Relaxed structures from a DFT study of these cases:
- atomic P on the Al-terminated Al3Ta(110) surface; 1.4 P atoms/nm²
- subsurface interstitial P under the Al-terminated Al3Ta(110) surface; 1.4 P atoms/nm²
- inward diffusion of P at the Al-terminated Al3Ta(110) surface; 1.4 P atoms/nm²
- outward diffusion of P at the Al-terminated Al3Ta(110) surface; 1.4 P atoms/nm²
- the transition state for diffusion of P into the Al-terminated Al3Ta(110) surface; 1.4 P atoms/nm²

They can include metastable forms, forms that only their symmetry keeps from distorting, and reference structures, such as a clean host or a free molecule. Many lattices were held, and may come from another functional. Learned potentials proposed many of the starting structures, and made any amorphous part.

A slab (42 Al, 1 P and 12 Ta atoms), relaxed in rev-vdW-DF2 with the first 18 atoms held:
55
Lattice="8.5481 0 0 -4.2741 8.1571 0 0 0 24.4" pbc="T T F"
Al 2.137 1.359 5.5
Al 6.411 1.359 5.5
Al -2.137 4.079 5.5
Al 2.137 4.079 5.5
Al -2.137 6.798 5.5
Al 2.137 6.798 5.5
Ta 0 0 6.859
Al 4.274 0 6.859
Al 0 2.719 6.859
Ta 4.274 2.719 6.859
Ta 0 5.438 6.859
Al 4.274 5.438 6.859
Al 2.137 1.359 8.219
Al 6.411 1.359 8.219
Al -2.137 4.079 8.219
Al 2.137 4.079 8.219
Al -2.137 6.798 8.219
Al 2.137 6.798 8.219
Ta 4.274 0 9.603
Al 8.546 0.002 9.585
Ta -0.002 2.719 9.608
Al 4.28 2.719 9.591
Al -0.002 5.436 9.585
Ta 4.274 5.438 9.603
Al 2.134 1.362 10.941
Al 2.134 4.076 10.941
Al -2.136 6.798 10.936
Al 2.138 6.797 10.936
Al 6.413 1.361 10.963
Al -2.136 4.077 10.963
Ta -0.001 0.001 12.297
Al 4.277 0.003 12.308
Al -0.009 2.719 12.338
Ta 4.275 2.719 12.307
Ta -0.001 5.437 12.297
Al 4.277 5.434 12.308
Al 2.129 1.359 13.634
Al 2.129 4.078 13.634
Al -2.147 6.794 13.623
Al 2.127 6.8 13.623
Al 6.423 1.363 13.715
Al -2.125 4.074 13.715
Ta 4.266 5.439 15
Ta -0.008 8.156 15
Ta -0.001 2.719 15.1
Al 4.273 2.718 15.173
Al -0.037 5.443 15.198
Al 4.236 8.151 15.199
Al 2.14 1.358 16.278
Al 2.14 4.079 16.277
Al 2.132 6.739 16.262
Al -2.142 6.855 16.261
Al 6.279 1.237 16.448
Al 6.279 4.201 16.447
P -1.01 2.719 17.653

A slab (42 Al, 1 P and 12 Ta atoms), relaxed in rev-vdW-DF2 with the first 18 atoms held:
55
Lattice="8.5481 0 0 -4.2741 8.1571 0 0 0 24.4" pbc="T T F"
Al 2.137 1.359 5.5
Al 6.411 1.359 5.5
Al -2.137 4.079 5.5
Al 2.137 4.079 5.5
Al -2.137 6.798 5.5
Al 2.137 6.798 5.5
Ta 0 0 6.859
Al 4.274 0 6.859
Al 0 2.719 6.859
Ta 4.274 2.719 6.859
Ta 0 5.438 6.859
Al 4.274 5.438 6.859
Al 2.137 1.359 8.219
Al 6.411 1.359 8.219
Al -2.137 4.079 8.219
Al 2.137 4.079 8.219
Al -2.137 6.798 8.219
Al 2.137 6.798 8.219
Al 0 0 9.587
Ta 0 2.725 9.614
Al 4.274 2.719 9.588
Al -0.002 5.438 9.573
Ta 4.274 5.438 9.607
Ta 0 8.151 9.614
Al 2.141 4.079 10.94
Al 6.407 4.078 10.94
Al -2.141 6.797 10.94
Al 2.141 6.797 10.94
Al 2.137 1.359 10.951
Al 6.411 1.359 10.951
Ta 0 0.005 12.313
Al 4.275 0.011 12.319
Al 0.001 2.708 12.319
Ta 4.274 2.714 12.313
Ta 0 5.438 12.337
Al 4.274 5.438 12.304
Al 6.358 4.075 13.65
Al -2.191 6.801 13.65
Al 2.137 1.359 13.671
Al 6.411 1.359 13.671
Al 2.189 4.075 13.65
Al 2.189 6.801 13.65
P -0.006 5.438 14.827
Ta 0.001 2.874 15.01
Ta 4.273 5.438 14.98
Ta 0.001 8.001 15.009
Al 0 0.063 15.242
Al 4.274 2.655 15.242
Al 2.138 1.358 16.335
Al 6.412 1.36 16.335
Al 2.231 4.087 16.352
Al 6.317 4.088 16.352
Al -2.231 6.788 16.352
Al 2.231 6.788 16.352
Al 0 5.437 17.314

A slab (42 Al, 1 P and 12 Ta atoms), relaxed in rev-vdW-DF2 with the first 18 atoms held:
55
Lattice="8.5481 0 0 -4.2741 8.1571 0 0 0 24.4" pbc="T T F"
Al 2.137 1.359 5.5
Al 6.411 1.359 5.5
Al -2.137 4.079 5.5
Al 2.137 4.079 5.5
Al -2.137 6.798 5.5
Al 2.137 6.798 5.5
Ta 0 0 6.859
Al 4.274 0 6.859
Al 0 2.719 6.859
Ta 4.274 2.719 6.859
Ta 0 5.438 6.859
Al 4.274 5.438 6.859
Al 2.137 1.359 8.219
Al 6.411 1.359 8.219
Al -2.137 4.079 8.219
Al 2.137 4.079 8.219
Al -2.137 6.798 8.219
Al 2.137 6.798 8.219
Al 8.546 0.002 9.586
Ta 0 2.719 9.618
Al 4.275 2.718 9.587
Al 0.003 5.439 9.607
Ta 4.275 5.441 9.611
Ta 0.001 8.154 9.609
Al 2.132 1.366 10.936
Al 6.405 1.359 10.942
Al -2.126 4.071 10.944
Al 2.139 4.08 10.944
Al -2.131 6.8 10.934
Al 2.131 6.796 10.938
Al 4.21 0.036 12.286
Al 0.003 2.728 12.316
Ta 4.276 2.718 12.318
Al 4.35 5.399 12.274
Ta 4.22 8.11 12.322
Ta 0.06 5.49 12.373
Al 2.136 4.074 13.649
P 2.136 6.796 13.618
Al 2.142 1.37 13.654
Al 6.418 1.37 13.658
Al -2.122 4.081 13.669
Al -2.126 6.789 13.669
Ta 4.218 5.486 14.936
Ta 0.058 8.107 14.947
Al 0.076 0.04 15.028
Ta 0.01 2.733 14.995
Al 4.287 2.724 15.235
Al -0.033 5.408 15.358
Al 2.154 4.06 16.3
Al 6.38 4.084 16.327
Al 2.147 6.824 16.264
Al 2.178 1.345 16.35
Al 6.418 1.363 16.354
Al -2.145 6.805 16.365
Al -0.007 0.036 17.693

A slab (42 Al, 1 P and 12 Ta atoms), relaxed in rev-vdW-DF2 with the first 18 atoms held:
55
Lattice="8.5481 0 0 -4.2741 8.1571 0 0 0 24.4" pbc="T T F"
Al 2.137 1.359 5.5
Al 6.411 1.359 5.5
Al -2.137 4.079 5.5
Al 2.137 4.079 5.5
Al -2.137 6.798 5.5
Al 2.137 6.798 5.5
Ta 0 0 6.859
Al 4.274 0 6.859
Al 0 2.719 6.859
Ta 4.274 2.719 6.859
Ta 0 5.438 6.859
Al 4.274 5.438 6.859
Al 2.137 1.359 8.219
Al 6.411 1.359 8.219
Al -2.137 4.079 8.219
Al 2.137 4.079 8.219
Al -2.137 6.798 8.219
Al 2.137 6.798 8.219
Ta 0.015 2.695 9.647
Al 4.329 2.69 9.621
Al 0.137 5.402 9.581
Ta 4.206 5.393 9.609
Al -4.233 8.13 9.594
Ta -0.067 8.121 9.8
Al -2.186 6.289 10.58
Al 2.149 1.607 10.9
Al 6.519 1.347 10.979
Al 6.462 3.899 11.046
Al 2.171 4.169 11.037
Al 2.208 6.816 11.005
P -1.616 7.775 12.025
Ta 0.124 0.036 12.389
Al 0.102 2.789 12.411
Ta 4.351 2.791 12.407
Al 4.355 5.458 12.382
Ta -0.018 5.595 12.361
Al 4.846 0.145 12.554
Al -2.057 4.159 13.746
Al 2.303 1.482 13.831
Al 6.618 1.493 13.835
Al 2.21 4.173 13.757
Al 2.303 6.86 13.829
Al -2.009 6.787 14.121
Ta 0.131 2.814 15.119
Ta 4.371 5.514 15.099
Ta 4.446 0.107 15.223
Al 0.145 0.082 15.384
Al 4.411 2.81 15.416
Al 0.135 5.536 15.443
Al 2.263 4.147 16.427
Al -2.009 4.194 16.429
Al 2.259 1.442 16.478
Al 6.555 1.463 16.466
Al 2.285 6.876 16.467
Al -2.024 6.893 16.674

A slab (42 Al, 1 P and 12 Ta atoms), relaxed in rev-vdW-DF2 with the first 18 atoms held:
55
Lattice="8.5481 0 0 -4.2741 8.1571 0 0 0 24.4" pbc="T T F"
Al 2.137 1.359 5.5
Al 6.411 1.359 5.5
Al -2.137 4.079 5.5
Al 2.137 4.079 5.5
Al -2.137 6.798 5.5
Al 2.137 6.798 5.5
Ta 0 0 6.859
Al 4.274 0 6.859
Al 0 2.719 6.859
Ta 4.274 2.719 6.859
Ta 0 5.438 6.859
Al 4.274 5.438 6.859
Al 2.137 1.359 8.219
Al 6.411 1.359 8.219
Al -2.137 4.079 8.219
Al 2.137 4.079 8.219
Al -2.137 6.798 8.219
Al 2.137 6.798 8.219
Al 0.002 0 9.579
Ta 4.274 0 9.61
Ta 0 2.718 9.614
Al 4.275 2.716 9.591
Al -0.004 5.44 9.591
Ta 4.275 5.438 9.606
Al 2.144 1.357 10.943
Al 6.404 1.355 10.946
Al 2.142 4.08 10.935
Al 6.409 4.078 10.946
Al -2.134 6.799 10.944
Al 2.132 6.795 10.931
Al 4.27 0 12.339
Al -0.001 2.724 12.312
Ta 4.279 2.713 12.319
Ta 0.001 5.444 12.323
Al 4.285 5.428 12.316
Ta 4.271 8.152 12.297
Al 2.138 4.075 13.617
Al 2.135 6.799 13.636
Al 2.161 1.375 13.654
Al 6.413 1.369 13.66
Al 6.404 4.078 13.654
Al -2.131 6.795 13.662
Al 0.08 0.044 15.012
Ta 0.008 2.736 15.008
Ta 4.234 5.455 15.001
Ta 0.044 8.155 15.049
Al -0.051 5.423 15.233
Al 4.288 2.727 15.261
P 2.095 6.68 16.201
Al 2.172 1.343 16.328
Al 2.109 4.075 16.256
Al 6.389 4.096 16.313
Al 6.455 1.348 16.355
Al -2.174 6.801 16.394
Al 3.962 7.671 17.674

A slab (42 Al, 1 P and 12 Ta atoms), relaxed in rev-vdW-DF2 with the first 18 atoms held:
55
Lattice="8.5481 0 0 -4.2741 8.1571 0 0 0 24.4" pbc="T T F"
Al 2.137 1.359 5.5
Al 6.411 1.359 5.5
Al -2.137 4.079 5.5
Al 2.137 4.079 5.5
Al -2.137 6.798 5.5
Al 2.137 6.798 5.5
Ta 0 0 6.859
Al 4.274 0 6.859
Al 0 2.719 6.859
Ta 4.274 2.719 6.859
Ta 0 5.438 6.859
Al 4.274 5.438 6.859
Al 2.137 1.359 8.219
Al 6.411 1.359 8.219
Al -2.137 4.079 8.219
Al 2.137 4.079 8.219
Al -2.137 6.798 8.219
Al 2.137 6.798 8.219
Al 4.274 2.944 9.399
Ta 0 8.042 9.52
Al 0 0.011 9.594
Al 0 5.391 9.643
Ta 0 2.728 9.706
Ta 4.274 5.511 9.691
Al 1.906 1.372 11.044
Al 6.641 1.371 11.043
Al -2.12 6.808 11.023
Al 2.119 6.808 11.023
P 4.274 1.504 11.127
Al -2.166 4.133 11.078
Al 2.165 4.133 11.079
Ta -0.001 0.079 12.433
Ta -0.001 5.467 12.411
Al 4.273 5.573 12.441
Al -0.002 2.796 12.504
Al -0.001 8.049 12.715
Ta 4.273 2.955 12.851
Al -2.153 6.88 13.834
Al 2.151 6.88 13.834
Al 2.122 1.467 13.895
Al 6.423 1.467 13.895
Al -2.071 4.193 13.858
Al 2.068 4.193 13.858
Ta -0.001 2.809 15.232
Ta 4.273 5.504 15.177
Ta 4.273 0.118 15.303
Al -0.001 0.078 15.436
Al -0.001 5.543 15.456
Al 4.273 2.813 15.674
Al 2.096 1.445 16.536
Al 6.45 1.446 16.536
Al -2.117 4.186 16.508
Al 2.114 4.186 16.508
Al -2.153 6.883 16.495
Al 2.15 6.884 16.495

A slab (42 Al, 1 P and 12 Ta atoms), relaxed in rev-vdW-DF2 with the first 18 atoms held:
55
Lattice="8.5481 0 0 -4.2741 8.1571 0 0 0 24.4" pbc="T T F"
Al 2.137 1.359 5.5
Al 6.411 1.359 5.5
Al -2.137 4.079 5.5
Al 2.137 4.079 5.5
Al -2.137 6.798 5.5
Al 2.137 6.798 5.5
Ta 0 0 6.859
Al 4.274 0 6.859
Al 0 2.719 6.859
Ta 4.274 2.719 6.859
Ta 0 5.438 6.859
Al 4.274 5.438 6.859
Al 2.137 1.359 8.219
Al 6.411 1.359 8.219
Al -2.137 4.079 8.219
Al 2.137 4.079 8.219
Al -2.137 6.798 8.219
Al 2.137 6.798 8.219
Ta 4.274 0 9.615
Ta 0 2.737 9.634
Al 4.274 2.727 9.572
Al 0 5.431 9.586
Ta 4.274 5.421 9.624
Al -4.274 8.156 9.585
Al -2.194 6.795 10.948
Al 2.194 6.795 10.948
Al 2.076 1.367 10.964
Al 6.472 1.367 10.964
Al -2.134 4.079 10.969
Al 2.134 4.079 10.969
P 4.274 0.058 11.995
Ta 4.274 2.563 12.322
Al 4.274 5.359 12.323
Ta 0 5.64 12.337
Ta 0 0.003 12.359
Al 0 2.793 12.362
Al 2.064 1.356 13.748
Al 6.484 1.355 13.748
Al 2.133 4.049 13.698
Al 6.414 4.048 13.698
Al -2.287 6.713 13.691
Al 2.286 6.713 13.69
Al 0 7.821 14.296
Ta 4.274 5.366 15.034
Ta 0 2.755 15.076
Al 4.274 8.142 15.213
Al 4.274 2.446 15.288
Al 0 5.518 15.696
Al 2.202 4.037 16.35
Al 6.346 4.038 16.35
Al 1.932 1.402 16.618
Al 6.616 1.402 16.618
Al -2.332 6.725 16.582
Al 2.333 6.725 16.583
Ta 4.274 0.025 16.746
